Relaxed structures: Imm2 Cu2GeTe3(010) on Ia-3d Y3Al5O12(110)

4 cells of Cu2GeTe3(010) on 1 of Y3Al5O12(110), with [201] along [1-1-1]; the film is strained by +1.8% and −1.0% in the plane and −0.3% along its normal. The learned potential PET-MAD placed the film on the substrate, for up to three pairs of terminations. DFT then relaxed up to 6 Å on each side of the interface, with the rest of the substrate held and the rest of the film rigid, and the same atoms of each slab alone.

The interface (50 Al, 16 Cu, 8 Ge, 120 O, 24 Te and 30 Y atoms), relaxed in r2SCAN+rVV10:
248
Lattice="10.3752 0 0 -3.4584 9.7819 0 0 0 48" pbc="T T F"
O 2.892 2.296 7.223
O 6.025 1.923 7.322
Y 6.268 4.743 7.577
O -0.396 4.885 7.932
Al 4.393 2.214 7.99
O 2.365 5.058 8
Y 1.126 3.179 8.092
O 9.148 1.067 8.219
Al 7.525 1.707 8.312
O 2.607 8.514 8.331
Y 0.945 6.583 8.417
O 4.731 6.338 8.559
Al 4.174 7.964 8.625
O 7.456 6.003 8.67
O 7.617 3.453 8.761
O 4.798 3.785 8.751
O 1.243 1.221 9.305
O 0.262 8.615 9.295
Al -1.569 4.86 9.355
Al 3.474 4.933 9.43
Al 10.16 0.236 9.51
Al 1.756 9.605 9.55
O 5.304 8.722 9.681
O 6.725 1.007 9.772
O 4.188 1.4 9.779
O 2.338 3.563 10.117
O -0.522 6.25 10.18
Al 2.487 1.818 10.341
O -0.543 3.616 10.309
O 2.372 6.262 10.286
Y 6.206 6.728 10.416
Al -0.863 7.964 10.445
O -2.572 8.49 10.373
Y 6.189 3.144 10.576
O 4.669 4.9 10.989
O 7.504 4.935 11.018
O 9.819 0.797 11.225
O 2.14 9.021 11.24
Y 0.882 4.869 11.527
Al 9.49 2.49 11.585
Al 2.604 7.348 11.634
Y 7.756 0.021 11.659
O 4.287 7.559 12.039
O 2.281 1.379 12.068
O 7.802 2.295 12.056
O -0.493 8.421 12.159
O 5.27 2.787 12.636
Al 4.314 4.298 12.604
Al 7.79 5.514 12.64
Y -2.606 9.163 12.588
Y 4.281 0.581 12.667
O 6.797 6.979 12.666
O 0.138 3.12 12.865
O 1.591 6.662 12.865
O 2.621 3.998 13.008
O -0.892 5.784 13.008
O 6.45 0.593 13.529
O 5.654 9.189 13.529
Al 1.729 2.446 13.697
Al 6.917 2.446 13.697
Al 0 7.336 13.697
Al 5.188 7.336 13.697
O 7.383 4.298 13.865
O 4.721 5.483 13.865
O 0.837 0.893 14.386
O 0.892 8.889 14.386
O 3.321 1.771 14.529
O -1.592 8.011 14.529
O 8.508 2.062 14.697
O 3.596 7.72 14.697
Al 9.511 0.611 14.756
Y -0.865 4.28 14.756
Y 2.594 5.502 14.756
Al 2.594 9.171 14.756
O 1.263 3.517 15.218
O 0.467 6.264 15.218
O 6.025 2.625 15.386
O 6.08 7.157 15.386
Y 2.594 0 15.815
Al 4.323 2.446 15.815
Y 6.052 4.891 15.815
Al -2.594 7.336 15.815
O 3.925 4.11 16.244
O 8.18 5.672 16.244
O 9.209 0.083 16.412
O 2.895 9.699 16.412
Y 7.781 1.834 16.874
Al 0.865 3.057 16.874
O -0.837 3.518 16.933
O 2.567 6.264 16.933
Al 0.865 6.725 16.874
Y 4.323 7.948 16.874
O 4.021 1.276 17.101
O -2.292 8.506 17.101
O 1.166 1.358 17.244
O 0.563 8.424 17.244
O 7.054 3.833 17.764
O 5.05 5.949 17.764
Al 0 0 17.933
Al 5.188 0 17.933
Al -1.729 4.891 17.933
Al 3.458 4.891 17.933
O 1.867 3.833 18.1
O -0.138 5.949 18.1
O 6.354 1.358 18.621
O 5.751 8.424 18.621
O 9.209 1.276 18.764
O 2.895 8.506 18.764
O 4.35 3.518 18.932
O 7.754 6.264 18.932
Y 2.594 1.834 18.991
Al 6.052 3.057 18.991
Al 6.052 6.725 18.991
Y -0.865 7.948 18.991
O 4.021 0.083 19.453
O -2.292 9.699 19.453
O -1.263 4.11 19.621
O 2.992 5.672 19.621
Y 7.781 0 20.05
Al -0.865 2.446 20.05
Y 0.865 4.891 20.05
Al 2.594 7.336 20.05
O 0.837 2.625 20.479
O 0.892 7.157 20.479
O 6.45 3.517 20.647
O 5.654 6.264 20.647
Al 4.323 0.611 21.109
Y 4.323 4.28 21.109
Y 7.781 5.502 21.109
Al -2.594 9.171 21.109
O 3.321 2.062 21.168
O -1.592 7.72 21.168
O 8.508 1.771 21.336
O 3.596 8.011 21.336
O 6.025 0.893 21.479
O 6.08 8.889 21.479
O 2.196 4.298 22
O -0.467 5.483 22
Al 1.729 2.446 22.168
Al 6.917 2.446 22.168
Al 0 7.336 22.168
Al 5.188 7.336 22.168
O 1.263 0.593 22.336
O 0.467 9.189 22.336
O 7.827 3.995 22.851
O 4.285 5.784 22.858
O 5.325 3.136 22.962
O 6.786 6.67 22.968
Y 9.521 0.621 23.236
O 0.142 2.813 23.208
Al -0.842 4.277 23.245
O 1.593 6.956 23.204
Y 2.605 9.133 23.193
Al 2.584 5.495 23.262
O 7.39 1.351 23.666
O 4.714 8.396 23.717
O 2.615 2.274 23.852
O -0.886 7.549 23.853
Y 2.566 0.014 24.232
Al 4.308 2.495 24.238
Al -2.582 7.342 24.246
Y 6.072 4.887 24.26
O 4.716 0.813 24.585
O -3.001 8.994 24.715
O -0.525 4.855 24.878
O 2.312 4.977 24.939
Al 7.8 1.832 25.303
O 9.48 1.317 25.444
Al 4.309 7.921 25.374
Y 0.917 3.105 25.476
O 4.668 3.626 25.535
O 7.499 6.153 25.498
Y 0.852 6.705 25.463
O 2.612 8.446 25.454
O 7.45 3.496 25.643
O 4.695 6.245 25.711
Al 5.142 0.12 26.174
O 1.625 1.003 26.288
O 0.177 8.809 26.29
Al -1.664 4.924 26.424
Al -3.427 9.761 26.431
O 6.806 0.967 26.5
Al 3.491 4.839 26.484
O 5.274 8.701 26.656
O 2.504 3.365 27.077
O -0.556 3.619 27.115
O -0.688 6.413 27.058
O 2.35 6.187 27.196
Y 6.264 6.619 27.336
O 4.526 1.345 27.356
Al 2.821 1.698 27.414
Y 6.035 3.153 27.428
O -2.665 8.388 27.403
Al -0.963 8.076 27.453
O 7.441 4.874 27.764
O 4.705 4.858 27.93
O 9.817 0.856 28.14
Y 7.733 0.074 28.254
Al 9.35 2.589 28.363
O 7.66 2.215 28.79
Te 2.682 7.1 28.901
Te 2.698 0.143 29.667
Cu 4.491 5.381 29.797
Cu 0.167 0.188 29.863
Cu 0.513 7.807 29.907
Te 7.106 5.624 30.23
Cu 7.986 3.267 30.616
Te 0.192 2.905 30.684
Ge 4.053 2.057 31.954
Ge 3.829 9.175 31.978
Te 3.57 4.83 32.171
Te -0.157 7.17 32.305
Te 6.566 9.424 32.258
Te 6.778 2.039 32.437
Ge 0.857 4.694 32.408
Ge 7.481 6.918 32.406
Cu 0.741 0.925 34.333
Te 3.29 0.995 34.334
Cu 7.747 3.389 34.434
Cu 4.215 5.904 34.412
Te 3.258 8.263 34.421
Cu 0.721 8.384 34.412
Te -0.093 3.339 34.47
Te 6.75 5.718 34.561
Te 6.736 2.106 36.371
Te 3.278 4.552 36.371
Te -0.18 6.997 36.371
Te 6.737 9.443 36.371
Cu 4.196 2.183 36.458
Cu 0.738 4.628 36.458
Cu 7.654 7.074 36.458
Cu 4.196 9.519 36.458
Te 3.318 0.954 38.52
Te -0.14 3.399 38.52
Te 6.776 5.845 38.52
Te 3.318 8.29 38.52
Ge 0.629 0.819 38.565
Ge 7.546 3.264 38.565
Ge 4.087 5.71 38.565
Ge 0.629 8.155 38.565
Cu 7.893 0.084 40.099
Cu 4.435 2.53 40.099
Cu 0.976 4.975 40.099
Cu -2.482 7.421 40.099
Te 6.824 2.238 40.804
Te 3.366 4.683 40.804
Te -0.093 7.129 40.804
Te 6.824 9.574 40.804

The strained slab of Imm2 Cu2GeTe3(010) alone (16 Cu, 8 Ge and 24 Te atoms), relaxed in r2SCAN+rVV10:
48
Lattice="10.3752 0 0 -3.4584 9.7819 0 0 0 24" pbc="T T F"
Te 3.462 1.017 6.633
Te 0.004 3.463 6.633
Te 6.921 5.908 6.633
Te 3.462 8.354 6.633
Cu 1.081 1.318 7.319
Cu 7.998 3.763 7.319
Cu 4.54 6.209 7.319
Cu 1.081 8.654 7.319
Ge 4.201 2.068 8.859
Te 6.894 2.207 8.904
Ge 0.743 4.513 8.859
Te 3.435 4.652 8.904
Ge 7.66 6.958 8.859
Te -0.023 7.098 8.904
Ge 4.201 9.404 8.859
Te 6.894 9.543 8.904
Te 3.376 0.904 11.05
Cu 0.839 0.985 10.977
Te -0.083 3.35 11.05
Cu 7.756 3.431 10.977
Te 6.834 5.795 11.05
Cu 4.297 5.876 10.977
Te 3.376 8.241 11.05
Cu 0.839 8.322 10.977
Te 6.832 2.127 12.966
Te 3.373 4.572 12.966
Te -0.085 7.018 12.966
Te 6.832 9.463 12.966
Cu 4.292 2.203 13.052
Cu 0.833 4.649 13.052
Cu 7.75 7.094 13.052
Cu 4.292 9.54 13.052
Te 3.413 0.974 15.115
Te -0.045 3.42 15.115
Te 6.872 5.865 15.115
Te 3.413 8.31 15.115
Ge 0.724 0.839 15.159
Ge 7.641 3.285 15.159
Ge 4.183 5.73 15.159
Ge 0.724 8.176 15.159
Cu 7.989 0.105 16.693
Cu 4.53 2.55 16.693
Cu 1.072 4.996 16.693
Cu -2.387 7.441 16.693
Te 6.92 2.259 17.399
Te 3.461 4.704 17.399
Te 0.003 7.149 17.399
Te 6.92 9.595 17.399
